Relaxed structures from a DFT study of the step Cl* + H* → HCl(g) (with one atom from each of two neighbouring top atoms that aren't dimerised (GeH-Cl and GeH-H); each site atom also has an outer H) on otherwise H-covered Si(001)-2×1

They can include metastable forms, forms that only their symmetry keeps from distorting, and reference structures, such as a clean host or a free molecule. Many lattices were held, and may come from another functional. Learned potentials proposed many of the starting structures, and made any amorphous part.

A slab (1 Cl, 2 Ge, 49 H and 110 Si atoms), relaxed in r2SCAN+rVV10 with the first 64 atoms held:
162
Lattice="15.3748 0 0 0 15.3748 0 0 0 21" pbc="T T F"
H 1.922 0.789 4.75
H 5.766 0.789 4.75
H 9.609 0.789 4.75
H 13.453 0.789 4.75
H 1.922 3.055 4.75
H 5.766 3.055 4.75
H 9.609 3.055 4.75
H 13.453 3.055 4.75
H 1.922 4.633 4.75
H 5.766 4.633 4.75
H 9.609 4.633 4.75
H 13.453 4.633 4.75
H 1.922 6.899 4.75
H 5.766 6.899 4.75
H 9.609 6.899 4.75
H 13.453 6.899 4.75
H 1.922 8.476 4.75
H 5.766 8.476 4.75
H 9.609 8.476 4.75
H 13.453 8.476 4.75
H 1.922 10.742 4.75
H 5.766 10.742 4.75
H 9.609 10.742 4.75
H 13.453 10.742 4.75
H 1.922 12.32 4.75
H 5.766 12.32 4.75
H 9.609 12.32 4.75
H 13.453 12.32 4.75
H 1.922 14.586 4.75
H 5.766 14.586 4.75
H 9.609 14.586 4.75
H 13.453 14.586 4.75
Si 1.922 1.922 5.718
Si 5.766 1.922 5.718
Si 9.609 1.922 5.718
Si 13.453 1.922 5.718
Si 1.922 5.766 5.718
Si 5.766 5.766 5.718
Si 9.609 5.766 5.718
Si 13.453 5.766 5.718
Si 1.922 9.609 5.718
Si 5.766 9.609 5.718
Si 9.609 9.609 5.718
Si 13.453 9.609 5.718
Si 1.922 13.453 5.718
Si 5.766 13.453 5.718
Si 9.609 13.453 5.718
Si 13.453 13.453 5.718
Si 0 1.922 7.077
Si 3.844 1.922 7.077
Si 7.687 1.922 7.077
Si 11.531 1.922 7.077
Si 0 5.766 7.077
Si 3.844 5.766 7.077
Si 7.687 5.766 7.077
Si 11.531 5.766 7.077
Si 0 9.609 7.077
Si 3.844 9.609 7.077
Si 7.687 9.609 7.077
Si 11.531 9.609 7.077
Si 0 13.453 7.077
Si 3.844 13.453 7.077
Si 7.687 13.453 7.077
Si 11.531 13.453 7.077
Si 3.877 0 8.433
Si 7.654 0 8.432
Si 11.565 0 8.432
Si 15.342 0 8.432
Si 3.868 3.839 8.422
Si 7.667 3.847 8.44
Si 11.552 3.847 8.44
Si 15.349 3.839 8.422
Si 3.877 7.687 8.434
Si 7.653 7.687 8.435
Si 11.565 7.687 8.435
Si 15.342 7.687 8.432
Si 3.869 11.536 8.422
Si 7.667 11.527 8.44
Si 11.552 11.527 8.44
Si 15.349 11.536 8.422
Si 1.922 0 9.704
Si 9.609 0 9.703
Si 1.921 3.841 9.702
Si 9.609 3.876 9.75
Si 1.921 7.687 9.704
Si 9.608 7.687 9.71
Si 1.921 11.534 9.702
Si 5.756 3.825 9.847
Si 13.462 3.826 9.847
Si 5.756 11.55 9.847
Si 9.609 11.499 9.75
Si 13.462 11.549 9.847
Si 5.766 0 9.875
Si 13.454 0 9.872
Si 5.766 7.687 9.876
Si 13.455 7.687 9.873
Si 1.922 1.921 11.017
Si 9.611 1.923 11.021
Si 1.92 5.763 11.014
Si 1.92 9.612 11.014
Si 1.922 13.454 11.017
Si 9.611 13.451 11.021
Si 9.617 5.819 11.087
Si 9.617 9.556 11.087
Si 5.746 5.731 11.24
Si 13.469 5.733 11.236
Si 5.747 9.643 11.241
Si 13.469 9.642 11.236
Si 5.765 1.922 11.274
Si 13.455 1.921 11.27
Si 5.765 13.453 11.273
Si 13.455 13.454 11.27
Si 0.111 1.922 12.509
Si 3.733 1.922 12.511
Si 7.8 1.917 12.513
Si 11.423 1.917 12.511
Si 7.753 5.702 12.512
Si 11.479 5.736 12.514
Si 0.106 5.759 12.5
Si 3.731 5.761 12.504
Si 0.106 9.615 12.5
Si 3.731 9.614 12.504
Si 11.479 9.639 12.514
Si 7.753 9.672 12.513
Si 0.111 13.453 12.509
Si 3.733 13.452 12.511
Si 7.8 13.457 12.512
Si 11.423 13.458 12.511
Si 0.718 0 13.727
Si 3.125 0 13.728
Si 8.407 0 13.732
Si 10.815 0 13.731
Si 0.716 3.844 13.727
Si 3.124 3.844 13.728
Si 10.825 3.831 13.739
Si 0.71 7.687 13.709
Si 3.113 7.687 13.713
Si 0.717 11.53 13.727
Si 3.124 11.531 13.729
Si 10.825 11.543 13.739
Si 8.413 3.819 13.757
Ge 7.365 7.687 13.788
Si 8.413 11.556 13.757
Ge 11.657 7.687 13.866
H 5.851 7.687 14.086
H 13.075 7.687 14.462
H 10.665 7.688 15.026
H 0.183 0 15.121
H 3.659 0 15.122
H 7.871 -0.001 15.124
H 11.351 0 15.124
H 0.179 3.846 15.119
H 3.66 3.847 15.121
H 7.874 3.818 15.147
H 11.359 3.824 15.132
H 0.194 7.687 15.109
H 3.618 7.687 15.116
H 0.179 11.528 15.119
H 3.661 11.529 15.121
H 7.874 11.557 15.147
H 11.359 11.551 15.132
Cl 8.163 7.684 15.825

A slab (1 Cl, 2 Ge, 49 H and 110 Si atoms), relaxed in rev-vdW-DF2 with the first 64 atoms held:
162
Lattice="15.3748 0 0 0 15.3748 0 0 0 21" pbc="T T F"
H 1.922 0.789 4.75
H 5.766 0.789 4.75
H 9.609 0.789 4.75
H 13.453 0.789 4.75
H 1.922 3.055 4.75
H 5.766 3.055 4.75
H 9.609 3.055 4.75
H 13.453 3.055 4.75
H 1.922 4.633 4.75
H 5.766 4.633 4.75
H 9.609 4.633 4.75
H 13.453 4.633 4.75
H 1.922 6.899 4.75
H 5.766 6.899 4.75
H 9.609 6.899 4.75
H 13.453 6.899 4.75
H 1.922 8.476 4.75
H 5.766 8.476 4.75
H 9.609 8.476 4.75
H 13.453 8.476 4.75
H 1.922 10.742 4.75
H 5.766 10.742 4.75
H 9.609 10.742 4.75
H 13.453 10.742 4.75
H 1.922 12.32 4.75
H 5.766 12.32 4.75
H 9.609 12.32 4.75
H 13.453 12.32 4.75
H 1.922 14.586 4.75
H 5.766 14.586 4.75
H 9.609 14.586 4.75
H 13.453 14.586 4.75
Si 1.922 1.922 5.718
Si 5.766 1.922 5.718
Si 9.609 1.922 5.718
Si 13.453 1.922 5.718
Si 1.922 5.766 5.718
Si 5.766 5.766 5.718
Si 9.609 5.766 5.718
Si 13.453 5.766 5.718
Si 1.922 9.609 5.718
Si 5.766 9.609 5.718
Si 9.609 9.609 5.718
Si 13.453 9.609 5.718
Si 1.922 13.453 5.718
Si 5.766 13.453 5.718
Si 9.609 13.453 5.718
Si 13.453 13.453 5.718
Si 0 1.922 7.077
Si 3.844 1.922 7.077
Si 7.687 1.922 7.077
Si 11.531 1.922 7.077
Si 0 5.766 7.077
Si 3.844 5.766 7.077
Si 7.687 5.766 7.077
Si 11.531 5.766 7.077
Si 0 9.609 7.077
Si 3.844 9.609 7.077
Si 7.687 9.609 7.077
Si 11.531 9.609 7.077
Si 0 13.453 7.077
Si 3.844 13.453 7.077
Si 7.687 13.453 7.077
Si 11.531 13.453 7.077
Si 3.877 0 8.445
Si 7.654 0 8.444
Si 11.565 0 8.443
Si 15.342 0 8.444
Si 3.867 3.839 8.434
Si 15.349 3.839 8.433
Si 3.877 7.687 8.446
Si 7.652 7.687 8.447
Si 11.565 7.687 8.447
Si 15.342 7.687 8.444
Si 3.868 11.536 8.434
Si 15.349 11.536 8.433
Si 7.667 3.847 8.452
Si 11.551 3.847 8.452
Si 7.668 11.527 8.452
Si 11.552 11.527 8.452
Si 1.922 0 9.727
Si 9.61 0 9.725
Si 1.921 3.841 9.725
Si 1.921 7.687 9.727
Si 9.607 7.687 9.732
Si 1.921 11.534 9.725
Si 9.609 3.878 9.775
Si 9.609 11.497 9.775
Si 5.766 0 9.895
Si 13.454 0 9.893
Si 5.755 3.823 9.866
Si 13.462 3.826 9.866
Si 5.766 7.687 9.898
Si 13.454 7.687 9.894
Si 13.462 11.549 9.866
Si 5.756 11.551 9.866
Si 1.92 5.763 11.048
Si 1.92 9.612 11.048
Si 1.922 1.921 11.052
Si 9.611 1.923 11.054
Si 9.617 5.82 11.123
Si 9.617 9.554 11.123
Si 1.922 13.453 11.052
Si 9.611 13.451 11.054
Si 5.765 1.922 11.303
Si 13.455 1.921 11.298
Si 5.745 5.729 11.268
Si 13.468 5.732 11.265
Si 5.746 9.645 11.269
Si 13.468 9.642 11.265
Si 5.765 13.453 11.303
Si 13.455 13.454 11.299
Si 0.101 5.759 12.541
Si 3.733 5.761 12.546
Si 0.101 9.615 12.54
Si 3.733 9.613 12.546
Si 0.107 1.922 12.552
Si 3.736 1.923 12.553
Si 7.798 1.917 12.553
Si 11.426 1.916 12.551
Si 7.749 5.699 12.554
Si 11.482 5.737 12.559
Si 11.482 9.638 12.559
Si 7.749 9.675 12.554
Si 0.107 13.453 12.552
Si 3.736 13.452 12.553
Si 7.798 13.458 12.553
Si 11.427 13.458 12.552
Si 0.713 0 13.782
Si 3.13 0 13.782
Si 8.404 0 13.786
Si 10.821 0 13.785
Si 0.711 3.845 13.781
Si 3.127 3.845 13.783
Si 8.409 3.816 13.811
Si 10.83 3.83 13.793
Si 0.704 7.687 13.761
Si 3.115 7.687 13.766
Ge 7.349 7.687 13.843
Si 0.711 11.529 13.781
Si 3.127 11.53 13.783
Si 10.83 11.545 13.793
Si 8.409 11.559 13.811
Ge 11.659 7.687 13.934
H 5.821 7.687 14.144
H 13.086 7.687 14.543
H 10.648 7.688 15.093
H 0.167 -0.001 15.184
H 3.676 0.001 15.185
H 7.855 -0.001 15.187
H 11.369 0.001 15.186
H 0.161 3.847 15.182
H 3.676 3.848 15.185
H 7.858 3.815 15.21
H 11.376 3.821 15.195
H 0.178 7.687 15.17
H 3.623 7.687 15.182
H 0.161 11.527 15.182
H 3.676 11.528 15.185
H 7.858 11.56 15.21
H 11.376 11.555 15.195
Cl 8.151 7.685 15.898

A slab (1 Cl, 2 Ge, 49 H and 110 Si atoms), relaxed in PBEsol with the first 64 atoms held:
162
Lattice="15.3748 0 0 0 15.3748 0 0 0 21" pbc="T T F"
H 1.922 0.789 4.75
H 5.766 0.789 4.75
H 9.609 0.789 4.75
H 13.453 0.789 4.75
H 1.922 3.055 4.75
H 5.766 3.055 4.75
H 9.609 3.055 4.75
H 13.453 3.055 4.75
H 1.922 4.633 4.75
H 5.766 4.633 4.75
H 9.609 4.633 4.75
H 13.453 4.633 4.75
H 1.922 6.899 4.75
H 5.766 6.899 4.75
H 9.609 6.899 4.75
H 13.453 6.899 4.75
H 1.922 8.476 4.75
H 5.766 8.476 4.75
H 9.609 8.476 4.75
H 13.453 8.476 4.75
H 1.922 10.742 4.75
H 5.766 10.742 4.75
H 9.609 10.742 4.75
H 13.453 10.742 4.75
H 1.922 12.32 4.75
H 5.766 12.32 4.75
H 9.609 12.32 4.75
H 13.453 12.32 4.75
H 1.922 14.586 4.75
H 5.766 14.586 4.75
H 9.609 14.586 4.75
H 13.453 14.586 4.75
Si 1.922 1.922 5.718
Si 5.766 1.922 5.718
Si 9.609 1.922 5.718
Si 13.453 1.922 5.718
Si 1.922 5.766 5.718
Si 5.766 5.766 5.718
Si 9.609 5.766 5.718
Si 13.453 5.766 5.718
Si 1.922 9.609 5.718
Si 5.766 9.609 5.718
Si 9.609 9.609 5.718
Si 13.453 9.609 5.718
Si 1.922 13.453 5.718
Si 5.766 13.453 5.718
Si 9.609 13.453 5.718
Si 13.453 13.453 5.718
Si 0 1.922 7.077
Si 3.844 1.922 7.077
Si 7.687 1.922 7.077
Si 11.531 1.922 7.077
Si 0 5.766 7.077
Si 3.844 5.766 7.077
Si 7.687 5.766 7.077
Si 11.531 5.766 7.077
Si 0 9.609 7.077
Si 3.844 9.609 7.077
Si 7.687 9.609 7.077
Si 11.531 9.609 7.077
Si 0 13.453 7.077
Si 3.844 13.453 7.077
Si 7.687 13.453 7.077
Si 11.531 13.453 7.077
Si 3.879 0 8.433
Si 7.652 0 8.432
Si 11.567 0 8.431
Si 15.34 0 8.432
Si 3.87 3.839 8.422
Si 7.666 3.848 8.441
Si 11.552 3.847 8.441
Si 15.347 3.839 8.422
Si 3.879 7.687 8.434
Si 7.65 7.687 8.435
Si 11.568 7.687 8.435
Si 15.34 7.687 8.432
Si 3.87 11.535 8.422
Si 7.667 11.527 8.441
Si 11.553 11.527 8.441
Si 15.347 11.536 8.422
Si 1.922 0 9.702
Si 9.609 0 9.7
Si 1.921 3.842 9.702
Si 1.921 7.687 9.704
Si 9.608 7.687 9.706
Si 1.921 11.532 9.702
Si 5.756 3.824 9.847
Si 13.462 3.827 9.848
Si 9.609 3.879 9.753
Si 9.609 11.496 9.753
Si 13.462 11.548 9.848
Si 5.756 11.551 9.847
Si 5.766 0 9.876
Si 13.454 0 9.873
Si 5.766 7.687 9.879
Si 13.455 7.687 9.876
Si 1.922 1.921 11.018
Si 9.611 1.923 11.021
Si 1.921 5.764 11.017
Si 1.921 9.611 11.017
Si 1.923 13.453 11.018
Si 9.611 13.451 11.021
Si 9.618 5.822 11.091
Si 9.618 9.552 11.091
Si 5.747 5.731 11.24
Si 13.468 5.734 11.238
Si 5.747 9.644 11.241
Si 13.468 9.641 11.238
Si 5.765 1.922 11.273
Si 13.455 1.921 11.269
Si 5.765 13.453 11.273
Si 13.455 13.454 11.269
Si 0.11 1.922 12.508
Si 3.734 1.922 12.509
Si 7.799 1.917 12.51
Si 11.425 1.916 12.508
Si 7.751 5.704 12.513
Si 11.48 5.741 12.518
Si 0.104 5.76 12.501
Si 3.734 5.761 12.505
Si 0.104 9.615 12.5
Si 3.734 9.613 12.505
Si 11.48 9.633 12.518
Si 7.751 9.671 12.513
Si 0.11 13.453 12.508
Si 3.734 13.452 12.51
Si 7.799 13.458 12.51
Si 11.425 13.459 12.508
Si 0.722 0 13.722
Si 3.122 0 13.723
Si 8.411 0 13.727
Si 10.811 0 13.726
Si 0.721 3.844 13.722
Si 3.12 3.843 13.724
Si 10.821 3.831 13.732
Si 0.712 7.687 13.708
Si 3.115 7.687 13.712
Si 0.721 11.531 13.722
Si 3.12 11.531 13.724
Si 10.821 11.544 13.732
Si 8.418 3.817 13.751
Ge 7.343 7.688 13.79
Si 8.418 11.558 13.75
Ge 11.649 7.687 13.881
H 5.813 7.688 14.079
H 13.073 7.687 14.489
H 10.622 7.688 15.024
H 0.188 -0.001 15.131
H 3.655 0.001 15.132
H 7.875 -0.001 15.134
H 11.348 0.001 15.133
H 0.184 3.844 15.13
H 3.656 3.845 15.132
H 11.352 3.82 15.141
H 0.185 7.687 15.119
H 3.625 7.687 15.13
H 0.184 11.53 15.129
H 3.656 11.53 15.132
H 11.352 11.555 15.141
H 7.882 3.816 15.156
H 7.881 11.559 15.156
Cl 8.156 7.689 15.822

A slab (2 Ge, 48 H and 110 Si atoms), relaxed in rev-vdW-DF2 with the first 64 atoms held:
160
Lattice="15.3748 0 0 0 15.3748 0 0 0 20" pbc="T T F"
H 1.922 0.789 4.75
H 5.766 0.789 4.75
H 9.609 0.789 4.75
H 13.453 0.789 4.75
H 1.922 3.055 4.75
H 5.766 3.055 4.75
H 9.609 3.055 4.75
H 13.453 3.055 4.75
H 1.922 4.633 4.75
H 5.766 4.633 4.75
H 9.609 4.633 4.75
H 13.453 4.633 4.75
H 1.922 6.899 4.75
H 5.766 6.899 4.75
H 9.609 6.899 4.75
H 13.453 6.899 4.75
H 1.922 8.476 4.75
H 5.766 8.476 4.75
H 9.609 8.476 4.75
H 13.453 8.476 4.75
H 1.922 10.742 4.75
H 5.766 10.742 4.75
H 9.609 10.742 4.75
H 13.453 10.742 4.75
H 1.922 12.32 4.75
H 5.766 12.32 4.75
H 9.609 12.32 4.75
H 13.453 12.32 4.75
H 1.922 14.586 4.75
H 5.766 14.586 4.75
H 9.609 14.586 4.75
H 13.453 14.586 4.75
Si 1.922 1.922 5.718
Si 5.766 1.922 5.718
Si 9.609 1.922 5.718
Si 13.453 1.922 5.718
Si 1.922 5.766 5.718
Si 5.766 5.766 5.718
Si 9.609 5.766 5.718
Si 13.453 5.766 5.718
Si 1.922 9.609 5.718
Si 5.766 9.609 5.718
Si 9.609 9.609 5.718
Si 13.453 9.609 5.718
Si 1.922 13.453 5.718
Si 5.766 13.453 5.718
Si 9.609 13.453 5.718
Si 13.453 13.453 5.718
Si 0 1.922 7.077
Si 3.844 1.922 7.077
Si 7.687 1.922 7.077
Si 11.531 1.922 7.077
Si 0 5.766 7.077
Si 3.844 5.766 7.077
Si 7.687 5.766 7.077
Si 11.531 5.766 7.077
Si 0 9.609 7.077
Si 3.844 9.609 7.077
Si 7.687 9.609 7.077
Si 11.531 9.609 7.077
Si 0 13.453 7.077
Si 3.844 13.453 7.077
Si 7.687 13.453 7.077
Si 11.531 13.453 7.077
Si 3.876 0 8.443
Si 7.654 0 8.443
Si 11.565 0 8.443
Si 15.343 0 8.443
Si 3.875 3.843 8.442
Si 7.655 3.844 8.444
Si 11.563 3.844 8.444
Si 15.343 3.843 8.442
Si 3.878 7.687 8.445
Si 7.657 7.687 8.447
Si 11.561 7.687 8.447
Si 15.341 7.687 8.445
Si 3.875 11.532 8.442
Si 7.655 11.531 8.444
Si 11.563 11.531 8.444
Si 15.343 11.532 8.442
Si 1.922 0 9.727
Si 9.609 0 9.724
Si 1.922 3.843 9.727
Si 9.609 3.845 9.73
Si 1.922 7.687 9.727
Si 9.609 7.687 9.738
Si 1.922 11.531 9.727
Si 9.609 11.529 9.73
Si 5.765 0 9.891
Si 13.454 0 9.891
Si 5.764 3.841 9.889
Si 13.455 3.841 9.889
Si 5.768 7.687 9.895
Si 13.451 7.687 9.895
Si 5.764 11.534 9.889
Si 13.455 11.534 9.889
Si 9.609 1.92 11.049
Si 9.609 13.454 11.049
Si 1.922 1.922 11.052
Si 1.922 5.765 11.051
Si 9.609 5.764 11.063
Si 1.922 9.609 11.051
Si 9.609 9.611 11.063
Si 1.922 13.453 11.052
Si 5.765 1.921 11.3
Si 13.454 1.921 11.3
Si 5.763 5.76 11.299
Si 13.456 5.76 11.299
Si 5.763 9.615 11.299
Si 13.456 9.615 11.299
Si 5.765 13.454 11.3
Si 13.454 13.454 11.3
Si 7.794 1.915 12.548
Si 11.424 1.915 12.548
Si 7.794 13.46 12.548
Si 11.424 13.46 12.548
Si 0.107 1.922 12.552
Si 3.737 1.922 12.552
Si 7.786 5.737 12.553
Si 11.432 5.738 12.553
Si 0.108 5.764 12.552
Si 3.736 5.764 12.552
Si 0.108 9.61 12.551
Si 3.736 9.61 12.552
Si 7.786 9.637 12.553
Si 11.432 9.637 12.553
Si 0.107 13.453 12.552
Si 3.737 13.453 12.552
Si 0.714 0 13.782
Si 3.13 0 13.782
Si 8.401 0 13.781
Si 10.817 0 13.781
Si 0.714 3.843 13.782
Si 3.13 3.843 13.782
Si 8.401 3.826 13.786
Si 10.818 3.826 13.786
Si 0.713 7.687 13.781
Si 3.13 7.687 13.781
Ge 8.354 7.687 13.835
Ge 10.865 7.687 13.835
Si 0.714 11.531 13.782
Si 3.13 11.532 13.782
Si 8.401 11.548 13.786
Si 10.818 11.549 13.786
H 0.167 0 15.185
H 3.676 0 15.185
H 7.853 0 15.183
H 11.366 0 15.183
H 0.167 3.843 15.185
H 3.677 3.844 15.185
H 7.852 3.825 15.188
H 11.366 3.826 15.188
H 0.167 7.687 15.184
H 3.676 7.688 15.184
H 0.167 11.531 15.185
H 3.677 11.532 15.185
H 7.852 11.549 15.188
H 11.366 11.55 15.188
H 7.779 7.687 15.278
H 11.44 7.688 15.278

A slab (2 Ge, 48 H and 110 Si atoms), relaxed in PBEsol with the first 64 atoms held:
160
Lattice="15.3748 0 0 0 15.3748 0 0 0 20" pbc="T T F"
H 1.922 0.789 4.75
H 5.766 0.789 4.75
H 9.609 0.789 4.75
H 13.453 0.789 4.75
H 1.922 3.055 4.75
H 5.766 3.055 4.75
H 9.609 3.055 4.75
H 13.453 3.055 4.75
H 1.922 4.633 4.75
H 5.766 4.633 4.75
H 9.609 4.633 4.75
H 13.453 4.633 4.75
H 1.922 6.899 4.75
H 5.766 6.899 4.75
H 9.609 6.899 4.75
H 13.453 6.899 4.75
H 1.922 8.476 4.75
H 5.766 8.476 4.75
H 9.609 8.476 4.75
H 13.453 8.476 4.75
H 1.922 10.742 4.75
H 5.766 10.742 4.75
H 9.609 10.742 4.75
H 13.453 10.742 4.75
H 1.922 12.32 4.75
H 5.766 12.32 4.75
H 9.609 12.32 4.75
H 13.453 12.32 4.75
H 1.922 14.586 4.75
H 5.766 14.586 4.75
H 9.609 14.586 4.75
H 13.453 14.586 4.75
Si 1.922 1.922 5.718
Si 5.766 1.922 5.718
Si 9.609 1.922 5.718
Si 13.453 1.922 5.718
Si 1.922 5.766 5.718
Si 5.766 5.766 5.718
Si 9.609 5.766 5.718
Si 13.453 5.766 5.718
Si 1.922 9.609 5.718
Si 5.766 9.609 5.718
Si 9.609 9.609 5.718
Si 13.453 9.609 5.718
Si 1.922 13.453 5.718
Si 5.766 13.453 5.718
Si 9.609 13.453 5.718
Si 13.453 13.453 5.718
Si 0 1.922 7.077
Si 3.844 1.922 7.077
Si 7.687 1.922 7.077
Si 11.531 1.922 7.077
Si 0 5.766 7.077
Si 3.844 5.766 7.077
Si 7.687 5.766 7.077
Si 11.531 5.766 7.077
Si 0 9.609 7.077
Si 3.844 9.609 7.077
Si 7.687 9.609 7.077
Si 11.531 9.609 7.077
Si 0 13.453 7.077
Si 3.844 13.453 7.077
Si 7.687 13.453 7.077
Si 11.531 13.453 7.077
Si 3.878 0 8.431
Si 7.652 0 8.431
Si 11.566 0 8.431
Si 15.341 0 8.431
Si 3.878 3.843 8.431
Si 7.653 3.844 8.432
Si 11.565 3.844 8.432
Si 15.341 3.843 8.431
Si 3.88 7.687 8.433
Si 7.655 7.687 8.435
Si 11.564 7.687 8.435
Si 15.339 7.687 8.433
Si 3.878 11.532 8.431
Si 7.653 11.531 8.432
Si 11.565 11.531 8.432
Si 15.341 11.532 8.431
Si 1.922 0 9.703
Si 9.609 0 9.7
Si 1.922 3.844 9.703
Si 9.609 3.845 9.705
Si 1.922 7.687 9.703
Si 9.609 7.687 9.712
Si 1.922 11.531 9.703
Si 9.609 11.53 9.705
Si 5.765 0 9.872
Si 13.454 0 9.872
Si 5.764 3.842 9.871
Si 13.454 3.842 9.871
Si 5.768 7.687 9.876
Si 13.451 7.687 9.876
Si 5.764 11.533 9.871
Si 13.454 11.533 9.871
Si 1.922 1.922 11.018
Si 9.609 1.92 11.017
Si 1.922 5.765 11.018
Si 9.609 5.763 11.027
Si 1.922 9.609 11.018
Si 9.609 9.611 11.027
Si 1.922 13.453 11.019
Si 9.609 13.454 11.017
Si 5.764 1.921 11.27
Si 13.454 1.921 11.27
Si 5.763 5.761 11.271
Si 13.455 5.761 11.271
Si 5.763 9.614 11.271
Si 13.455 9.614 11.271
Si 5.764 13.454 11.27
Si 13.454 13.454 11.27
Si 0.109 1.922 12.509
Si 3.735 1.922 12.509
Si 7.796 1.915 12.505
Si 11.423 1.915 12.505
Si 7.79 5.741 12.509
Si 11.428 5.741 12.509
Si 0.11 5.765 12.509
Si 3.734 5.765 12.509
Si 0.11 9.61 12.509
Si 3.734 9.61 12.509
Si 7.79 9.634 12.509
Si 11.428 9.634 12.51
Si 0.109 13.453 12.509
Si 3.735 13.453 12.509
Si 7.796 13.46 12.505
Si 11.423 13.46 12.505
Si 0.722 0 13.724
Si 3.122 0 13.724
Si 8.409 0 13.723
Si 10.809 0 13.723
Si 0.722 3.843 13.724
Si 3.122 3.843 13.724
Si 8.409 3.828 13.726
Si 10.809 3.828 13.726
Si 0.722 7.687 13.723
Si 3.122 7.687 13.723
Si 0.722 11.531 13.724
Si 3.122 11.531 13.724
Si 8.409 11.547 13.726
Si 10.809 11.547 13.726
Ge 8.367 7.687 13.772
Ge 10.852 7.687 13.772
H 0.188 0 15.132
H 3.656 0.001 15.132
H 7.873 -0.001 15.131
H 11.345 0 15.131
H 0.188 3.843 15.132
H 3.656 3.844 15.132
H 7.873 3.827 15.134
H 11.345 3.828 15.134
H 0.188 7.687 15.131
H 3.656 7.688 15.131
H 0.188 11.531 15.132
H 3.656 11.532 15.132
H 7.873 11.547 15.134
H 11.345 11.548 15.134
H 7.811 7.687 15.214
H 11.407 7.688 15.214
